Relaxed point defects in YCo2Fe3 (P6/mmm)

Each is one defect in a periodic cell, named by the atoms that it adds and removes. Nearby atoms may have rearranged, and its site needn't be the most stable one. Unless it was free, the lattice is the bulk crystal's, which may come from another functional.

One interstitial H atom (Co12Fe18HY6, net moment 65.2 μB), relaxed in r2SCAN with the lattice free:
37
Lattice="0 0 7.8782 7.5875 4.3853 0 -7.5875 4.3853 0" pbc="T T T"
Y -2.527 4.401 0.003
Y 2.533 4.401 0.003
Co 0.003 5.862 0
H 0.003 0.975 1.966
Fe -3.783 2.215 1.966
Fe -1.254 2.196 1.966
Fe 1.26 2.196 1.966
Fe 3.789 2.215 1.966
Fe -5.03 4.396 1.966
Fe 0.003 4.401 1.966
Fe 5.037 4.396 1.966
Fe -1.266 6.589 1.966
Fe 1.272 6.589 1.966
Co -2.535 1.479 3.941
Co 2.541 1.479 3.941
Co -5.055 2.938 3.936
Co 5.062 2.938 3.936
Y -2.527 4.401 3.929
Y 2.533 4.401 3.929
Co 0.003 5.862 3.932
Y 0.003 0.011 3.979
Co 0.003 2.963 3.964
Fe -3.795 2.207 5.905
Fe -1.265 2.214 5.905
Fe 1.271 2.214 5.905
Fe 3.801 2.207 5.905
Fe -5.046 4.4 5.905
Fe 0.003 4.409 5.905
Fe 5.052 4.4 5.905
Fe -1.262 6.593 5.905
Fe 1.268 6.593 5.905
Y 0.003 0.011 7.832
Co 0.003 2.963 7.847
Co -2.535 1.479 7.87
Co 2.541 1.479 7.87
Co -5.055 2.938 7.875
Co 5.062 2.938 7.875
